Relaxed point defects in Sb2NAc3 (Pnma)

Each is one defect in a periodic cell, named by the atoms that it adds and removes. Nearby atoms may have rearranged, and its site needn't be the most stable one. Unless it was free, the lattice is the bulk crystal's, which may come from another functional.

One N vacancy (Ac36N11Sb24, charge +3), relaxed in r2SCAN+rVV10:
71
Lattice="-12.996 0 0 0 0 -13.6185 0 -13.7381 0" pbc="T T T"
Sb -4.196 -12.593 -13.39
Sb -4.241 -8.015 -13.362
Sb -4.241 -3.428 -13.362
Ac -11.436 -12.591 -12.997
Ac -11.207 -7.967 -12.745
Ac -11.206 -3.482 -12.747
Ac -7.06 -12.595 -11.823
Ac -7.422 -7.976 -11.727
Ac -7.419 -3.476 -11.727
Sb -0.059 -10.327 -11.185
Sb -0.163 -5.723 -11.193
Sb -0.054 -1.117 -11.182
N -9.716 -7.945 -10.846
Ac -3.55 -5.722 -10.759
N -9.716 -3.511 -10.847
Ac -3.493 -10.28 -10.748
Ac -3.491 -1.161 -10.748
N -3.202 -12.593 -9.574
Ac -10.059 -9.949 -9.558
N -3.222 -8.025 -9.558
Ac -10.062 -5.727 -9.625
N -3.219 -3.419 -9.559
Ac -10.056 -1.507 -9.561
Sb -6.685 -10.339 -9.303
Sb -6.684 -1.112 -9.307
Sb -6.662 -5.724 -9.232
Ac -0.923 -12.592 -8.705
Ac -0.977 -7.994 -8.693
Ac -0.975 -3.453 -8.694
Ac -4.675 -12.593 -7.729
Ac -4.72 -8.026 -7.717
Ac -4.718 -3.419 -7.719
Sb -10.669 -12.597 -7.209
Sb -10.736 -7.988 -7.004
Sb -10.732 -3.461 -7.002
Sb -2.267 -10.305 -6.56
Sb -2.301 -5.72 -6.563
Sb -2.268 -1.137 -6.56
Ac -8.291 -10.324 -5.904
Ac -8.3 -5.725 -5.901
Ac -8.291 -1.122 -5.904
Ac -12.031 -10.325 -4.891
Ac -12.029 -1.12 -4.893
Ac -12.07 -5.723 -4.84
Sb -6.341 -12.592 -4.38
Sb -6.357 -8.015 -4.39
Sb -6.354 -3.432 -4.393
Ac -2.965 -12.59 -3.972
N -9.765 -10.336 -4.041
Ac -2.95 -7.995 -3.987
N -9.788 -5.727 -4.033
Ac -2.948 -3.451 -3.987
N -9.762 -1.107 -4.04
Ac -9.45 -3.448 -2.854
Ac -9.405 -12.594 -2.829
N -3.315 -10.309 -2.757
Ac -9.449 -8.006 -2.85
N -3.274 -5.723 -2.776
N -3.313 -1.135 -2.757
Sb -12.856 -12.593 -2.399
Sb -12.842 -8.034 -2.414
Sb -12.838 -3.412 -2.415
Ac -5.558 -10.279 -1.955
Ac -5.558 -1.17 -1.957
Ac -5.539 -5.724 -1.934
Ac -1.857 -10.258 -0.907
Ac -1.82 -5.721 -0.905
Ac -1.854 -1.187 -0.909
Sb -8.757 -5.724 -0.283
Sb -8.878 -10.417 -0.032
Sb -8.88 -1.028 -0.032

One N vacancy (Ac36N11Sb24, charge +1), loosely relaxed in r2SCAN+rVV10:
71
Lattice="-12.996 0 0 0 0 -13.6185 0 -13.7381 0" pbc="T T T"
Sb -4.247 -12.599 -13.365
Sb -4.236 -8.015 -13.367
Sb -4.227 -3.434 -13.367
Ac -11.367 -12.581 -12.857
Ac -11.202 -7.957 -12.745
Ac -11.198 -3.473 -12.748
Ac -7.215 -12.588 -11.774
Ac -7.43 -7.978 -11.728
Ac -7.43 -3.456 -11.731
Sb -0.112 -10.285 -11.197
Sb -0.161 -5.718 -11.184
Sb -0.104 -1.153 -11.191
N -9.71 -7.945 -10.865
N -9.711 -3.487 -10.867
Ac -3.519 -10.284 -10.757
Ac -3.548 -5.717 -10.763
Ac -3.514 -1.151 -10.759
N -3.19 -12.587 -9.573
Ac -10.065 -10.031 -9.602
N -3.223 -8.018 -9.558
Ac -10.057 -5.721 -9.633
N -3.222 -3.423 -9.558
Ac -10.064 -1.412 -9.596
Sb -6.674 -10.321 -9.271
Sb -6.667 -1.124 -9.277
Sb -6.655 -5.719 -9.232
Ac -0.9 -12.586 -8.726
Ac -0.972 -7.994 -8.7
Ac -0.973 -3.445 -8.702
Ac -4.662 -12.589 -7.726
Ac -4.716 -8.021 -7.716
Ac -4.716 -3.415 -7.715
Sb -10.685 -12.591 -7.146
Sb -10.738 -8.01 -7.03
Sb -10.73 -3.443 -7.022
Sb -2.269 -10.298 -6.558
Sb -2.302 -5.719 -6.557
Sb -2.274 -1.137 -6.564
Ac -8.3 -10.331 -5.914
Ac -8.307 -5.729 -5.903
Ac -8.3 -1.127 -5.913
Ac -12.023 -10.342 -4.888
Ac -12.048 -5.74 -4.857
Ac -12.023 -1.114 -4.904
Sb -6.339 -12.597 -4.383
Sb -6.355 -8.017 -4.39
Sb -6.354 -3.437 -4.387
Ac -2.944 -12.595 -3.967
N -9.758 -10.328 -4.04
Ac -2.951 -8.007 -3.978
N -9.78 -5.731 -4.043
Ac -2.949 -3.446 -3.981
N -9.761 -1.124 -4.045
Ac -9.457 -3.435 -2.85
Ac -9.425 -12.605 -2.829
Ac -9.451 -8.03 -2.847
N -3.271 -5.729 -2.77
N -3.297 -1.132 -2.752
N -3.303 -10.319 -2.75
Sb -12.833 -12.6 -2.37
Sb -12.849 -8.027 -2.412
Sb -12.851 -3.428 -2.42
Ac -5.553 -10.293 -1.943
Ac -5.536 -5.726 -1.932
Ac -5.547 -1.162 -1.937
Ac -1.836 -10.288 -0.899
Ac -1.812 -5.734 -0.902
Ac -1.825 -1.173 -0.904
Sb -8.752 -5.725 -0.289
Sb -8.851 -10.364 -0.098
Sb -8.843 -1.074 -0.116

One N vacancy (Ac36N11Sb24, charge +2, atomic moments summing to 0.3 μB), relaxed in r2SCAN+rVV10:
71
Lattice="-12.996 0 0 0 0 -13.6185 0 -13.7381 0" pbc="T T T"
Sb -4.234 -12.596 -13.369
Sb -4.235 -8.014 -13.365
Sb -4.235 -3.432 -13.365
Ac -11.355 -12.592 -12.891
Ac -11.2 -7.969 -12.744
Ac -11.197 -3.473 -12.744
Ac -7.19 -12.597 -11.799
Ac -7.427 -7.979 -11.725
Ac -7.428 -3.464 -11.727
Sb -0.09 -10.309 -11.195
Sb -0.16 -5.72 -11.195
Sb -0.085 -1.135 -11.189
N -9.714 -7.958 -10.85
Ac -3.511 -10.288 -10.753
Ac -3.55 -5.722 -10.762
N -9.715 -3.484 -10.85
Ac -3.507 -1.153 -10.753
N -3.197 -12.591 -9.568
Ac -10.057 -10.023 -9.592
N -3.223 -8.023 -9.559
Ac -10.056 -5.724 -9.637
N -3.222 -3.423 -9.56
Ac -10.057 -1.422 -9.589
Sb -6.677 -10.332 -9.286
Sb -6.673 -1.12 -9.288
Sb -6.657 -5.721 -9.233
Ac -0.919 -12.591 -8.714
Ac -0.974 -7.999 -8.701
Ac -0.975 -3.447 -8.702
Ac -4.671 -12.593 -7.723
Ac -4.716 -8.025 -7.716
Ac -4.713 -3.42 -7.716
Sb -10.69 -12.591 -7.147
Sb -10.737 -8 -7.023
Sb -10.727 -3.45 -7.016
Sb -2.268 -10.303 -6.56
Sb -2.296 -5.72 -6.562
Sb -2.266 -1.138 -6.56
Ac -8.299 -10.324 -5.904
Ac -8.303 -5.729 -5.903
Ac -8.296 -1.123 -5.904
Ac -12.03 -10.328 -4.888
Ac -12.065 -5.731 -4.854
Ac -12.032 -1.117 -4.893
Sb -6.335 -12.593 -4.385
Sb -6.353 -8.017 -4.392
Sb -6.352 -3.435 -4.392
Ac -2.951 -12.594 -3.966
N -9.768 -10.322 -4.04
Ac -2.949 -8.001 -3.979
N -9.789 -5.727 -4.043
Ac -2.948 -3.447 -3.981
N -9.767 -1.123 -4.043
Ac -9.447 -8.011 -2.852
Ac -9.448 -3.442 -2.851
Ac -9.416 -12.598 -2.841
N -3.305 -10.315 -2.756
N -3.276 -5.724 -2.772
N -3.303 -1.133 -2.754
Sb -12.835 -12.594 -2.369
Sb -12.846 -8.031 -2.412
Sb -12.842 -3.42 -2.415
Ac -5.553 -10.29 -1.946
Ac -5.541 -5.726 -1.933
Ac -5.555 -1.162 -1.947
Ac -1.847 -10.278 -0.901
Ac -1.817 -5.725 -0.903
Ac -1.842 -1.17 -0.902
Sb -8.758 -5.723 -0.278
Sb -8.847 -10.373 -0.106
Sb -8.844 -1.072 -0.117

One Sb vacancy (Ac36N12Sb23, charge +3), relaxed in r2SCAN+rVV10:
71
Lattice="-12.996 0 0 0 0 -13.6185 0 -13.7381 0" pbc="T T T"
Sb -4.24 -12.592 -13.361
Sb -4.216 -8.004 -13.373
Sb -4.219 -3.435 -13.37
Ac -11.204 -7.985 -12.768
Ac -11.202 -3.45 -12.764
Ac -11.195 -12.594 -12.666
Ac -7.42 -7.985 -11.733
Ac -7.421 -3.453 -11.736
Ac -7.48 -12.594 -11.646
Sb -0.16 -10.273 -11.211
Sb -0.143 -5.72 -11.204
Sb -0.164 -1.166 -11.209
N -9.708 -7.986 -10.884
N -9.709 -3.453 -10.882
N -9.747 -12.594 -10.764
Ac -3.579 -10.264 -10.784
Ac -3.545 -5.72 -10.762
Ac -3.575 -1.173 -10.783
Ac -10.029 -10.154 -9.758
Ac -10.03 -1.29 -9.758
Ac -10.049 -5.724 -9.688
N -3.21 -12.588 -9.577
N -3.225 -8.015 -9.568
N -3.225 -3.425 -9.568
Sb -6.675 -10.294 -9.192
Sb -6.652 -5.72 -9.223
Sb -6.674 -1.149 -9.193
Ac -1.037 -12.588 -8.825
Ac -0.955 -8.011 -8.736
Ac -0.958 -3.431 -8.737
Ac -4.701 -12.59 -7.7
Ac -4.665 -8.003 -7.702
Ac -4.666 -3.442 -7.702
Sb -10.721 -8.111 -7.05
Sb -10.718 -3.336 -7.04
Sb -2.215 -10.331 -6.567
Sb -2.254 -5.721 -6.554
Sb -2.21 -1.113 -6.567
Ac -8.295 -5.725 -5.952
Ac -8.199 -10.218 -5.879
Ac -8.198 -1.222 -5.879
Ac -12.059 -5.728 -4.926
Ac -12.127 -1.218 -4.752
Ac -12.122 -10.227 -4.749
Sb -6.337 -12.59 -4.425
Sb -6.358 -7.983 -4.366
Sb -6.357 -3.457 -4.373
N -9.82 -10.48 -4.185
N -9.826 -0.95 -4.195
N -9.776 -5.725 -4.071
Ac -2.942 -12.588 -3.957
Ac -2.95 -8.003 -3.951
Ac -2.951 -3.435 -3.952
Ac -9.424 -12.592 -2.811
N -3.278 -10.287 -2.754
Ac -9.434 -7.949 -2.85
Ac -9.43 -3.505 -2.848
N -3.277 -1.157 -2.753
N -3.28 -5.718 -2.749
Sb -12.834 -12.592 -2.412
Sb -12.818 -7.981 -2.416
Sb -12.813 -3.467 -2.415
Ac -5.533 -10.31 -1.896
Ac -5.53 -5.717 -1.891
Ac -5.535 -1.134 -1.901
Ac -1.819 -10.313 -0.886
Ac -1.817 -5.72 -0.881
Ac -1.819 -1.132 -0.886
Sb -8.777 -5.721 -0.283
Sb -8.787 -10.285 -0.214
Sb -8.78 -1.16 -0.226

One Sb vacancy (Ac36N12Sb23, charge +1), relaxed in r2SCAN+rVV10:
71
Lattice="-12.996 0 0 0 0 -13.6185 0 -13.7381 0" pbc="T T T"
Sb -4.231 -12.592 -13.353
Sb -4.222 -8.007 -13.364
Sb -4.22 -3.44 -13.368
Ac -11.189 -12.589 -12.689
Ac -11.192 -8.009 -12.733
Ac -11.195 -3.44 -12.737
Ac -7.466 -12.589 -11.675
Ac -7.437 -8.007 -11.722
Ac -7.437 -3.439 -11.724
Sb -0.153 -10.291 -11.199
Sb -0.146 -5.721 -11.202
Sb -0.154 -1.151 -11.201
N -9.709 -8.023 -10.859
N -9.711 -3.425 -10.864
N -9.731 -12.59 -10.811
Ac -3.552 -10.284 -10.77
Ac -3.543 -5.718 -10.771
Ac -3.555 -1.155 -10.773
Ac -10.042 -10.236 -9.698
Ac -10.053 -5.722 -9.67
Ac -10.041 -1.214 -9.704
N -3.195 -12.595 -9.562
N -3.218 -8.008 -9.564
N -3.217 -3.434 -9.562
Sb -6.656 -10.296 -9.221
Sb -6.655 -5.722 -9.238
Sb -6.657 -1.145 -9.223
Ac -0.982 -12.589 -8.76
Ac -0.955 -8.015 -8.731
Ac -0.954 -3.43 -8.729
Ac -4.686 -12.592 -7.7
Ac -4.68 -8.008 -7.705
Ac -4.681 -3.438 -7.705
Sb -10.717 -8.061 -7.057
Sb -10.72 -3.382 -7.052
Sb -2.264 -10.307 -6.564
Sb -2.265 -5.721 -6.557
Sb -2.262 -1.133 -6.563
Ac -8.271 -10.287 -5.892
Ac -8.296 -5.722 -5.917
Ac -8.276 -1.149 -5.901
Ac -12.055 -10.305 -4.868
Ac -12.051 -5.721 -4.902
Ac -12.056 -1.142 -4.86
Sb -6.34 -12.59 -4.388
Sb -6.354 -8.012 -4.386
Sb -6.355 -3.423 -4.39
N -9.792 -10.346 -4.088
N -9.784 -5.719 -4.07
N -9.793 -1.088 -4.09
Ac -2.947 -12.586 -3.963
Ac -2.956 -8.016 -3.965
Ac -2.953 -3.424 -3.958
Ac -9.442 -8.005 -2.864
Ac -9.44 -3.442 -2.863
Ac -9.427 -12.592 -2.825
N -3.285 -10.301 -2.752
N -3.283 -5.726 -2.762
N -3.285 -1.141 -2.754
Sb -12.839 -12.589 -2.418
Sb -12.839 -8.02 -2.438
Sb -12.838 -3.426 -2.436
Ac -5.541 -10.305 -1.906
Ac -5.538 -5.723 -1.915
Ac -5.542 -1.14 -1.908
Ac -1.813 -10.3 -0.894
Ac -1.811 -5.718 -0.906
Ac -1.813 -1.136 -0.896
Sb -8.783 -5.718 -0.266
Sb -8.78 -10.293 -0.238
Sb -8.779 -1.143 -0.236

One Sb vacancy (Ac36N12Sb23, charge +2, atomic moments summing to 0.2 μB), relaxed in r2SCAN+rVV10:
71
Lattice="-12.996 0 0 0 0 -13.6185 0 -13.7381 0" pbc="T T T"
Sb -4.229 -12.592 -13.36
Sb -4.216 -8.005 -13.373
Sb -4.217 -3.437 -13.371
Ac -11.196 -7.999 -12.754
Ac -11.197 -3.444 -12.755
Ac -11.192 -12.591 -12.68
Ac -7.473 -12.589 -11.658
Ac -7.43 -7.996 -11.725
Ac -7.43 -3.446 -11.726
Sb -0.156 -10.283 -11.2
Sb -0.145 -5.721 -11.203
Sb -0.157 -1.158 -11.201
N -9.71 -8.008 -10.873
N -9.713 -3.435 -10.875
N -9.738 -12.592 -10.796
Ac -3.57 -10.274 -10.774
Ac -3.55 -5.719 -10.767
Ac -3.57 -1.164 -10.775
Ac -10.032 -10.196 -9.724
Ac -10.045 -5.722 -9.678
Ac -10.032 -1.249 -9.726
N -3.202 -12.591 -9.571
N -3.218 -8.012 -9.569
N -3.218 -3.43 -9.568
Sb -6.667 -10.294 -9.205
Sb -6.655 -5.723 -9.231
Sb -6.666 -1.147 -9.206
Ac -1.007 -12.589 -8.786
Ac -0.954 -8.011 -8.73
Ac -0.955 -3.432 -8.73
Ac -4.695 -12.59 -7.706
Ac -4.675 -8.004 -7.71
Ac -4.677 -3.44 -7.711
Sb -10.721 -8.083 -7.052
Sb -10.718 -3.364 -7.049
Sb -2.245 -10.315 -6.565
Sb -2.263 -5.721 -6.557
Sb -2.239 -1.125 -6.565
Ac -8.241 -10.257 -5.889
Ac -8.3 -5.722 -5.936
Ac -8.244 -1.182 -5.891
Ac -12.052 -5.722 -4.909
Ac -12.083 -10.272 -4.812
Ac -12.085 -1.174 -4.811
Sb -6.344 -12.589 -4.401
Sb -6.357 -8.003 -4.378
Sb -6.355 -3.437 -4.383
N -9.797 -10.398 -4.115
N -9.779 -5.722 -4.072
N -9.799 -1.038 -4.119
Ac -2.942 -12.588 -3.961
Ac -2.946 -8.01 -3.959
Ac -2.945 -3.43 -3.959
Ac -9.444 -7.985 -2.856
Ac -9.443 -3.463 -2.857
Ac -9.426 -12.592 -2.803
N -3.285 -10.297 -2.756
N -3.285 -5.722 -2.76
N -3.285 -1.148 -2.757
Sb -12.834 -12.591 -2.418
Sb -12.829 -8.004 -2.428
Sb -12.827 -3.441 -2.428
Ac -5.538 -10.308 -1.898
Ac -5.537 -5.721 -1.903
Ac -5.54 -1.138 -1.901
Ac -1.816 -10.306 -0.897
Ac -1.812 -5.72 -0.904
Ac -1.816 -1.135 -0.898
Sb -8.779 -5.719 -0.277
Sb -8.781 -10.291 -0.225
Sb -8.78 -1.149 -0.229

One Ac vacancy (Ac35N12Sb24, charge -3), loosely relaxed in r2SCAN+rVV10:
71
Lattice="-12.996 0 0 0 0 -13.6185 0 -13.7381 0" pbc="T T T"
Sb -4.165 -12.594 -13.38
Sb -4.197 -8.011 -13.369
Sb -4.195 -3.44 -13.374
Ac -11.196 -8.127 -12.713
Ac -11.196 -3.32 -12.714
Ac -7.533 -12.591 -11.778
Ac -7.464 -8.011 -11.693
Ac -7.467 -3.43 -11.691
Sb -0.225 -10.314 -11.191
Sb -0.147 -5.722 -11.237
Sb -0.227 -1.132 -11.19
N -9.718 -7.995 -10.901
N -9.719 -3.453 -10.902
Ac -3.571 -10.296 -10.777
Ac -3.546 -5.72 -10.767
Ac -3.574 -1.145 -10.779
N -9.442 -12.594 -10.55
Ac -10.1 -10.465 -9.745
Ac -10.062 -5.723 -9.712
Ac -10.103 -0.979 -9.745
N -3.257 -12.594 -9.572
N -3.224 -7.984 -9.561
N -3.223 -3.462 -9.561
Sb -6.651 -10.281 -9.208
Sb -6.65 -5.725 -9.209
Sb -6.652 -1.165 -9.202
Ac -0.976 -12.592 -8.792
Ac -0.944 -8.028 -8.765
Ac -0.945 -3.42 -8.762
Ac -4.718 -12.593 -7.722
Ac -4.681 -8.013 -7.702
Ac -4.68 -3.434 -7.702
Sb -10.781 -12.596 -7.065
Sb -10.71 -8.017 -7.07
Sb -10.711 -3.433 -7.068
Sb -2.292 -10.3 -6.561
Sb -2.294 -1.148 -6.559
Sb -2.25 -5.724 -6.537
Ac -8.346 -10.339 -5.88
Ac -8.313 -5.724 -5.91
Ac -8.344 -1.107 -5.881
Ac -12.061 -10.302 -4.914
Ac -12.032 -5.725 -4.911
Ac -12.059 -1.148 -4.912
Sb -6.349 -8.021 -4.388
Sb -6.348 -3.424 -4.388
Sb -6.387 -12.589 -4.346
N -9.776 -5.728 -4.058
Ac -2.972 -12.591 -3.972
N -9.816 -10.319 -4.027
N -9.814 -1.126 -4.025
Ac -2.949 -8.03 -3.941
Ac -2.948 -3.417 -3.937
Ac -9.439 -8.021 -2.829
Ac -9.44 -3.431 -2.832
Ac -9.545 -12.595 -2.676
N -3.245 -10.293 -2.741
N -3.292 -5.727 -2.737
N -3.246 -1.156 -2.742
Sb -12.912 -12.593 -2.568
Sb -12.84 -8.007 -2.43
Sb -12.839 -3.443 -2.428
Ac -5.516 -10.309 -1.886
Ac -5.547 -5.725 -1.9
Ac -5.517 -1.138 -1.887
Ac -1.729 -10.354 -0.888
Ac -1.8 -5.725 -0.891
Ac -1.73 -1.095 -0.889
Sb -8.658 -10.225 -0.279
Sb -8.793 -5.721 -0.253
Sb -8.658 -1.217 -0.28

One interstitial N atom (Ac36N13Sb24, charge +1), relaxed in r2SCAN+rVV10:
73
Lattice="-12.996 0 0 0 0 -13.6185 0 -13.7381 0" pbc="T T T"
Sb -4.224 -8.018 -13.41
Sb -4.301 -3.353 -13.355
Sb -4.308 -12.687 -13.342
N -3.88 -1.157 -13.291
Ac -11.195 -12.595 -12.72
Ac -11.17 -8.017 -12.724
Ac -11.197 -3.434 -12.72
Ac -7.504 -12.596 -11.654
Ac -7.455 -8.016 -11.697
Ac -7.502 -3.422 -11.658
Sb -0.158 -10.29 -11.214
Sb -0.161 -5.737 -11.22
Sb -0.153 -1.142 -11.198
N -9.711 -8.014 -10.857
N -9.749 -12.594 -10.839
N -9.748 -3.439 -10.841
Ac -3.537 -10.279 -10.71
Ac -3.538 -5.741 -10.712
Ac -3.528 -1.138 -10.714
Ac -10.057 -10.296 -9.65
Ac -10.06 -5.734 -9.651
N -3.196 -12.533 -9.552
N -3.209 -8.015 -9.553
N -3.2 -3.493 -9.555
Ac -10.083 -1.146 -9.637
Sb -6.653 -10.296 -9.223
Sb -6.655 -5.729 -9.226
Sb -6.658 -1.144 -9.223
Ac -0.93 -12.575 -8.725
Ac -0.931 -8.011 -8.705
Ac -0.931 -3.454 -8.728
Ac -4.686 -12.581 -7.708
Ac -4.689 -8.012 -7.691
Ac -4.686 -3.444 -7.707
Sb -10.718 -12.593 -7.05
Sb -10.722 -8.018 -7.06
Sb -10.718 -3.445 -7.05
Sb -2.265 -10.291 -6.551
Sb -2.265 -5.737 -6.55
Sb -2.265 -1.146 -6.609
Ac -8.311 -10.313 -5.918
Ac -8.312 -5.724 -5.919
Ac -8.301 -1.147 -5.921
Ac -12.031 -10.308 -4.894
Ac -12.033 -5.726 -4.893
Ac -12.026 -1.15 -4.892
Sb -6.328 -12.6 -4.409
Sb -6.328 -8.018 -4.388
Sb -6.329 -3.441 -4.408
N -9.768 -10.296 -4.056
N -9.769 -5.738 -4.053
N -9.765 -1.148 -4.059
Ac -2.917 -12.627 -3.996
Ac -2.915 -3.411 -3.993
Ac -2.929 -8.022 -3.95
Ac -9.429 -12.609 -2.853
Ac -9.43 -3.435 -2.851
Ac -9.444 -8.018 -2.846
N -3.25 -1.146 -2.827
N -3.291 -10.334 -2.734
N -3.289 -5.703 -2.735
Sb -12.816 -12.579 -2.431
Sb -12.846 -8.023 -2.412
Sb -12.817 -3.453 -2.43
Ac -5.572 -10.321 -1.997
Ac -5.571 -5.721 -1.994
Ac -5.487 -1.15 -1.933
Ac -1.77 -10.33 -0.925
Ac -1.762 -5.714 -0.928
Ac -1.771 -1.147 -0.903
Sb -8.751 -10.314 -0.25
Sb -8.75 -5.715 -0.247
Sb -8.761 -1.144 -0.242

One interstitial N atom (Ac36N13Sb24, charge +3), loosely relaxed in r2SCAN+rVV10:
73
Lattice="-12.996 0 0 0 0 -13.6185 0 -13.7381 0" pbc="T T T"
Sb -4.18 -12.597 -13.414
Sb -4.243 -8.021 -13.376
Sb -4.248 -3.426 -13.375
Ac -11.398 -12.6 -12.98
Ac -11.201 -7.964 -12.765
Ac -11.203 -3.487 -12.762
Ac -7.095 -12.599 -11.906
Ac -7.424 -7.981 -11.752
Ac -7.426 -3.468 -11.753
Sb -0.056 -10.327 -11.195
Sb -0.174 -5.728 -11.222
Sb -0.064 -1.126 -11.203
N -9.835 -12.6 -10.875
N -9.713 -7.927 -10.87
N -9.716 -3.524 -10.868
Ac -3.508 -10.289 -10.77
Ac -3.56 -5.72 -10.778
Ac -3.504 -1.154 -10.77
N -9.154 -12.581 -9.903
N -3.204 -12.597 -9.586
Ac -10.084 -9.924 -9.562
N -3.235 -8.032 -9.575
Ac -10.08 -5.728 -9.641
N -3.228 -3.416 -9.569
Ac -10.095 -1.527 -9.572
Sb -6.693 -10.347 -9.324
Sb -6.671 -5.721 -9.251
Sb -6.703 -1.107 -9.313
Ac -0.939 -12.596 -8.71
Ac -0.988 -7.99 -8.71
Ac -0.98 -3.458 -8.714
Ac -4.677 -12.587 -7.734
Ac -4.727 -8.027 -7.729
Ac -4.726 -3.421 -7.727
Sb -10.683 -12.592 -7.135
Sb -10.761 -7.968 -7.004
Sb -10.749 -3.48 -6.998
Sb -2.275 -10.305 -6.58
Sb -2.319 -5.722 -6.584
Sb -2.274 -1.141 -6.584
Ac -8.303 -10.314 -5.906
Ac -8.308 -5.726 -5.911
Ac -8.302 -1.132 -5.907
Ac -12.049 -10.309 -4.894
Ac -12.046 -1.135 -4.897
Ac -12.085 -5.723 -4.84
Sb -6.344 -12.591 -4.403
Sb -6.351 -8.012 -4.407
Sb -6.345 -3.433 -4.418
N -9.78 -10.311 -4.052
Ac -2.958 -12.591 -3.987
Ac -2.952 -7.997 -3.997
N -9.799 -5.727 -4.048
Ac -2.947 -3.447 -3.999
N -9.778 -1.127 -4.05
Ac -9.423 -12.595 -2.866
Ac -9.442 -7.999 -2.864
Ac -9.442 -3.454 -2.873
N -3.309 -10.304 -2.781
N -3.283 -5.721 -2.791
N -3.308 -1.146 -2.781
Sb -12.858 -12.59 -2.423
Sb -12.843 -8.019 -2.42
Sb -12.839 -3.42 -2.419
Ac -5.552 -10.28 -1.975
Ac -5.551 -1.173 -1.978
Ac -5.547 -5.723 -1.945
Ac -1.847 -10.27 -0.928
Ac -1.835 -5.72 -0.913
Ac -1.849 -1.178 -0.927
Sb -8.754 -5.724 -0.306
Sb -8.846 -10.395 -0.107
Sb -8.849 -1.056 -0.108

One interstitial N atom (Ac36N13Sb24, charge -1), relaxed in r2SCAN+rVV10:
73
Lattice="-12.996 0 0 0 0 -13.6185 0 -13.7381 0" pbc="T T T"
Sb -4.22 -12.603 -13.363
Sb -4.221 -8.003 -13.362
Sb -4.351 -3.432 -13.28
Ac -11.364 -3.436 -12.836
Ac -11.199 -12.594 -12.704
Ac -11.199 -8.013 -12.702
Ac -7.463 -12.606 -11.698
Ac -7.465 -7.997 -11.696
Ac -7.556 -3.434 -11.708
Sb -0.163 -10.304 -11.187
Sb -0.177 -5.76 -11.144
Sb -0.177 -1.106 -11.146
N -9.714 -12.595 -10.864
N -9.716 -8.009 -10.861
Ac -3.569 -10.301 -10.772
Ac -3.567 -5.724 -10.762
N -9.791 -3.433 -10.833
Ac -3.568 -1.136 -10.762
Ac -10.046 -10.307 -9.669
Ac -10.096 -5.679 -9.674
Ac -10.095 -1.189 -9.673
N -3.216 -3.433 -9.555
N -3.231 -12.573 -9.547
N -3.231 -8.033 -9.548
Sb -6.66 -10.303 -9.223
Sb -6.668 -5.724 -9.221
Sb -6.669 -1.143 -9.222
Ac -0.971 -12.571 -8.705
Ac -0.971 -8.033 -8.707
Ac -0.962 -3.433 -8.727
Ac -4.692 -12.584 -7.689
Ac -4.689 -8.021 -7.689
Ac -4.695 -3.433 -7.712
Sb -10.71 -12.568 -7.07
Sb -10.715 -8.04 -7.069
Sb -10.726 -3.434 -7.024
Sb -2.274 -5.732 -6.557
Sb -2.273 -1.133 -6.556
Sb -2.276 -10.302 -6.498
Ac -8.302 -10.301 -5.893
Ac -8.281 -5.74 -5.923
Ac -8.282 -1.126 -5.925
Ac -12.043 -10.304 -4.854
Ac -12.01 -5.782 -4.931
Ac -12.009 -1.085 -4.93
Sb -6.33 -12.592 -4.375
Sb -6.331 -8.015 -4.376
Sb -6.325 -3.431 -4.426
N -9.752 -5.745 -4.073
N -9.751 -1.123 -4.072
N -9.773 -10.302 -4.042
Ac -2.938 -3.434 -3.976
Ac -2.934 -12.641 -3.892
Ac -2.935 -7.963 -3.894
Ac -9.361 -3.436 -2.891
Ac -9.422 -12.599 -2.835
Ac -9.421 -8.01 -2.835
N -3.297 -5.662 -2.751
N -3.298 -1.206 -2.753
N -3.265 -10.303 -2.719
Sb -12.754 -3.437 -2.633
Sb -12.82 -12.615 -2.394
Sb -12.821 -7.99 -2.394
Ac -5.521 -10.303 -1.896
Ac -5.514 -5.7 -1.886
Ac -5.514 -1.168 -1.886
Ac -1.795 -10.302 -0.878
Ac -1.733 -5.579 -0.841
Ac -1.732 -1.29 -0.842
N -0.521 -3.433 -0.654
Sb -8.819 -5.716 -0.258
Sb -8.818 -1.151 -0.258
Sb -8.769 -10.303 -0.234
